Relaxed point defects in CdAlSbS (Cc)

Each is one defect in a periodic cell, named by the atoms that it adds and removes. Nearby atoms may have rearranged, and its site needn't be the most stable one. Unless it was free, the lattice is the bulk crystal's, which may come from another functional.

Al in place of one Cd atom (Al13Cd11S12Sb12, charge +1), loosely relaxed in r2SCAN+rVV10:
48
Lattice="-4.0793 -8.5265 5.8233 4.0793 -8.5265 -5.8233 8.65 -4.2633 5.9392" pbc="T T T"
Sb 4.396 -9.61 -4.407
Cd 2.077 -9.633 -2.881
Al 6.557 -9.412 -2.88
Al 2.268 -5.243 -2.9
S 2.114 -11.896 -1.474
Sb 6.656 -11.587 -1.435
S 6.348 -7.626 -1.395
Sb 2.372 -7.345 -1.376
S 2.091 -3.409 -1.435
Al 0.253 -11.916 -0.061
Al 0.038 -15.907 0.01
Cd 4.329 -11.619 0.035
Cd 0.015 -7.416 0.04
Al 0.235 -3.333 -0.007
Al 8.779 -11.839 0.111
Al 4.537 -7.575 0.089
S 0.026 -13.883 1.311
Sb 4.557 -13.958 1.47
S 8.55 -13.667 1.542
Sb 0.292 -9.782 1.465
S 4.302 -9.409 1.515
S 0.051 -5.136 1.493
Sb 8.779 -9.694 1.571
Sb 4.6 -5.412 1.567
Cd 2.238 -13.965 2.938
Cd -2.012 -9.71 2.95
Al 2.441 -9.472 2.933
Al -1.827 -5.175 2.884
Cd 6.504 -18.183 2.993
Al 6.696 -13.708 2.971
Cd 6.459 -9.675 3.039
Cd 2.247 -5.411 2.98
Al 6.774 -5.173 3.026
Sb 6.751 -15.868 4.435
Sb 2.486 -11.638 4.389
S 2.186 -7.655 4.391
Sb -1.84 -7.351 4.403
S 6.497 -11.914 4.453
Sb 6.735 -7.335 4.476
S 6.701 -3.352 4.612
Cd 4.449 -15.909 5.919
Al 4.641 -11.893 5.868
Cd 0.195 -11.659 5.885
Al 0.374 -7.605 5.864
Cd 4.379 -7.366 5.898
Sb 4.704 -9.716 7.313
S 0.222 -9.414 7.317
S 4.486 -13.683 7.365

S in place of one Sb atom (Al24Cd24S25Sb23, charge +1), relaxed in r2SCAN+rVV10:
96
Lattice="-12.8932 0 -5.9778 0.3276 -8.5265 11.7238 0.3276 8.5265 11.7238" pbc="T T T"
Al -10.434 -0.915 -3.031
S -10.729 0.903 -1.576
Al -12.606 1.019 -0.225
Cd -12.678 -3.126 -0.091
Al -3.999 0.906 -0.029
Cd -8.501 1.133 -0.037
Sb -12.488 3.105 1.321
Sb -8.187 -1.206 1.384
S -8.458 3.387 1.378
S -4.157 -0.864 1.508
Al -10.273 -5.173 2.822
Cd -10.533 -1.142 2.819
Al -10.314 3.326 2.803
Al -6.052 -0.932 2.881
Cd -6.291 3.136 2.906
Cd -1.967 -1.11 2.961
S -10.5 -3.381 4.313
Sb -5.995 -3.091 4.338
S -6.181 0.89 4.339
Sb -10.208 1.176 4.277
S -10.516 5.137 4.297
S -1.984 -3.361 4.373
S -1.62 1.264 4.371
Cd -12.529 -7.361 5.739
Al -12.335 -3.37 5.784
Al -3.839 -3.371 5.792
Cd -8.314 -3.13 5.816
Al -8.053 0.922 5.764
Cd -12.513 1.123 5.786
Cd -3.956 1.104 5.806
Al -12.35 5.188 5.751
Al -3.832 5.184 5.805
Cd -8.301 5.404 5.8
Sb -12.25 -1.205 7.233
Sb -3.731 -1.197 7.247
S -8.259 -0.884 7.234
S 0.147 -0.811 7.207
Sb -8.019 3.075 7.236
S -3.991 3.33 7.219
S -12.507 3.378 7.211
Sb -12.255 7.385 7.219
S -8.275 7.642 7.25
Sb -7.995 -5.454 7.26
S -4.017 -5.148 7.294
Cd -10.295 -5.384 8.728
Al -5.852 -5.19 8.742
Cd -6.063 -1.137 8.74
Al -10.091 -0.909 8.686
Cd -10.32 3.125 8.731
Al -5.852 3.309 8.688
Cd -1.836 -5.411 8.809
Al -1.608 -0.916 8.758
Cd -1.864 3.131 8.843
Cd -6.084 7.374 8.77
Sb -5.831 -7.348 10.227
S -6.01 -3.378 10.22
Sb -10.029 -3.057 10.161
Sb -1.559 -3.076 10.245
S -10.3 0.892 10.161
S -1.805 0.877 10.237
Sb -5.796 1.179 10.193
S -6.034 5.119 10.181
Sb -10.034 5.462 10.163
S -1.837 -7.646 10.25
Sb -1.589 5.475 10.252
Al -7.884 -3.327 11.633
Cd -12.34 -3.059 11.642
Al -12.146 0.939 11.59
Al -7.88 5.167 11.622
Al -3.652 0.908 11.674
Cd -8.116 1.142 11.67
Cd -3.833 -3.167 11.783
Cd -3.88 5.403 11.753
Sb -7.848 -1.183 13.118
S -12.343 -0.853 13.081
Sb -12.093 3.083 13.076
S -8.104 3.374 13.104
Sb -3.581 -5.523 13.242
S -3.851 -0.893 13.156
Sb -3.609 3.061 13.155
S 0.351 -5.202 13.27
Cd -10.158 -1.139 14.591
Al -5.701 -0.911 14.582
Cd -5.928 3.103 14.621
Al -1.459 3.336 14.618
Al -1.453 -5.328 14.743
Cd -1.672 -1.182 14.678
Sb -9.877 1.197 16.018
S -1.638 -3.48 16.129
Sb -5.652 -3.062 16.057
S -5.901 0.881 16.069
Sb -1.403 1.18 16.099
Al -7.74 0.923 17.504
Cd -3.718 1.139 17.574
Sb -3.443 -1.197 19.01
Al -1.298 -0.91 20.481

Sb in place of one S atom (Al24Cd24S23Sb25, charge -1), relaxed in r2SCAN+rVV10:
96
Lattice="-12.8932 0 -5.9778 0.3276 -8.5265 11.7238 0.3276 8.5265 11.7238" pbc="T T T"
Al -10.46 -0.917 -3.037
S -10.624 0.835 -1.501
Cd -12.695 -3.129 -0.072
Al -12.517 0.928 -0.144
Al -4.001 0.936 -0.045
Cd -8.438 1.168 -0.045
Sb -12.452 3.079 1.334
Sb -8.14 -1.174 1.363
S -4.186 -0.876 1.424
S -8.484 3.401 1.375
Al -10.251 -5.194 2.818
Cd -10.485 -1.074 2.78
Al -10.313 3.355 2.814
Cd -1.986 -1.118 2.932
Al -6.023 -0.92 2.866
Cd -6.339 3.113 2.901
S -10.389 -3.301 4.177
Sb -5.975 -3.072 4.343
S -6.264 0.881 4.342
Sb -10.243 1.211 4.292
S -10.491 5.152 4.295
S -1.976 -3.373 4.374
Sb -1.814 1.174 4.429
Al -12.224 -3.228 5.601
Al -12.323 5.165 5.747
Al -3.82 -3.339 5.804
Cd -8.299 -3.141 5.82
Al -8.102 0.919 5.774
Cd -12.557 1.169 5.783
Cd -8.322 5.418 5.826
Cd -4.115 1.134 5.897
Al -3.904 5.211 5.858
Sb -12.455 -5.23 7.21
Sb -12.259 -1.144 7.189
S -8.285 -0.886 7.242
S -12.52 3.372 7.223
Sb -12.252 7.302 7.189
Sb -7.955 -5.451 7.268
S -3.954 -5.136 7.285
Sb -3.838 -1.203 7.295
S 0.183 -0.869 7.312
Sb -8.039 3.071 7.252
S -4.063 3.39 7.307
S -8.285 7.659 7.256
Al -5.809 -5.172 8.699
Al -10.126 -0.924 8.686
Al -1.678 -0.886 8.728
Cd -10.347 3.109 8.745
Al -5.897 3.337 8.738
Cd -10.249 -5.461 8.784
Cd -6.128 -1.163 8.791
Cd -1.86 3.143 8.797
Cd -6.126 7.406 8.799
Cd -1.805 -5.367 8.852
S -1.872 -7.661 10.19
Sb -5.812 -7.306 10.199
S -6.031 -3.397 10.207
Sb -10.001 -3.066 10.162
Sb -1.555 -2.996 10.218
S -10.311 0.875 10.18
S -1.839 0.907 10.224
Sb -5.82 1.184 10.207
S -6.071 5.146 10.204
Sb -10.058 5.453 10.163
Sb -1.575 5.463 10.244
Al -7.876 -3.322 11.635
Cd -12.344 -3.124 11.592
Al -12.162 0.922 11.606
Al -7.913 5.193 11.635
Cd 0.309 -7.474 11.669
Cd -3.839 -3.142 11.73
Al -3.668 0.922 11.677
Cd -8.132 1.125 11.69
Cd -3.886 5.411 11.721
Sb -7.816 -1.197 13.125
Sb -12.081 3.066 13.085
S -8.092 3.378 13.092
Sb -3.702 -5.461 13.187
S -3.851 -0.881 13.156
Sb -3.614 3.075 13.155
Cd -10.155 -1.146 14.556
Al -5.687 -0.912 14.603
Cd -5.929 3.12 14.634
Al -1.468 3.34 14.633
Al -1.611 -5.156 14.744
Cd -1.662 -1.175 14.664
Sb -9.871 1.173 15.999
Sb -5.689 -3.078 16.063
S -5.883 0.89 16.076
Sb -1.405 1.178 16.094
S -1.731 -3.343 16.196
Al -7.747 0.938 17.497
Cd -3.71 1.157 17.584
Sb -3.501 -1.171 19.032
S 0.528 -0.895 19.043
Al -1.332 -0.935 20.461

Cd in place of one Al atom (Al23Cd25S24Sb24, charge -1), relaxed in r2SCAN+rVV10:
96
Lattice="-12.8932 0 -5.9778 0.3276 -8.5265 11.7238 0.3276 8.5265 11.7238" pbc="T T T"
Al -10.452 -0.905 -3.05
S -10.634 0.887 -1.563
Cd -12.684 -3.118 -0.08
Al -12.48 0.876 -0.113
Al -4.024 0.935 -0.069
Cd -8.468 1.167 -0.049
Sb -12.418 3.052 1.338
Sb -8.147 -1.168 1.378
S -12.643 -0.908 1.39
S -4.176 -0.876 1.41
S -8.457 3.39 1.396
Al -10.243 -5.187 2.805
Al -10.294 3.339 2.825
Cd -10.452 -1.116 2.858
Al -6.006 -0.903 2.859
Cd -6.261 3.113 2.899
Cd -2.003 -1.143 2.964
S -10.402 -3.357 4.243
Sb -5.95 -3.062 4.332
Sb -10.207 1.202 4.315
S -10.468 5.143 4.302
S -1.966 -3.394 4.385
S -6.214 0.879 4.361
Sb -1.724 1.12 4.441
Cd -12.489 -7.392 5.719
Al -12.226 -3.361 5.692
Al -12.311 5.194 5.738
Al -3.809 -3.337 5.816
Cd -8.261 -3.13 5.814
Al -8.062 0.92 5.782
Cd -12.523 1.118 5.792
Cd -8.276 5.402 5.8
Cd -4.026 1.134 5.896
Al -3.824 5.258 5.872
S -12.31 -5.175 7.04
Sb -7.985 -5.461 7.244
Sb -12.267 -1.222 7.21
S -8.276 -0.888 7.249
S -12.505 3.38 7.205
Sb -12.268 7.347 7.199
S -8.289 7.644 7.225
S -3.994 -5.146 7.284
Sb -3.775 -1.211 7.326
Sb -8.011 3.074 7.258
S -4.028 3.408 7.305
Cd -10.319 -5.397 8.697
Al -5.847 -5.188 8.706
Al -10.125 -0.932 8.685
Cd -10.326 3.125 8.733
Al -5.862 3.348 8.731
Cd -1.824 -5.386 8.824
Cd -6.104 -1.144 8.771
Al -1.612 -0.941 8.779
Cd -1.831 3.118 8.794
Cd -6.148 7.394 8.787
S -1.822 -7.631 10.249
Sb -5.845 -7.33 10.187
S -6.081 -3.384 10.17
Sb -10.065 -3.079 10.169
S -10.302 0.879 10.164
S -1.81 0.88 10.241
Sb -5.799 1.194 10.202
S -6.059 5.149 10.207
Sb -10.048 5.47 10.156
Sb -1.559 5.457 10.231
Sb -1.536 -3.068 10.273
Al -7.909 -3.358 11.619
Al -12.145 0.927 11.603
Al -7.902 5.205 11.633
Cd -12.37 -3.104 11.676
Cd -3.899 -3.133 11.687
Al -3.651 0.914 11.676
Cd -8.115 1.128 11.673
Cd -3.869 5.411 11.714
Sb -3.694 -5.455 13.093
Sb -7.824 -1.212 13.094
S -12.341 -0.861 13.1
S -3.846 -0.891 13.144
Sb -12.078 3.076 13.079
Sb -3.595 3.072 13.145
S -8.082 3.384 13.087
Cd -1.444 -5.173 14.606
Cd -10.135 -1.165 14.569
Al -5.686 -0.936 14.584
Cd -5.908 3.126 14.626
Al -1.45 3.341 14.626
Cd -1.676 -1.16 14.696
Sb -9.834 1.174 15.977
Sb -5.625 -3.077 16.071
S -5.87 0.88 16.051
Sb -1.385 1.196 16.093
S -1.654 -3.211 16.276
Al -7.719 0.924 17.483
Cd -3.693 1.143 17.575
Sb -3.489 -1.141 19.084
Al -1.304 -0.902 20.498
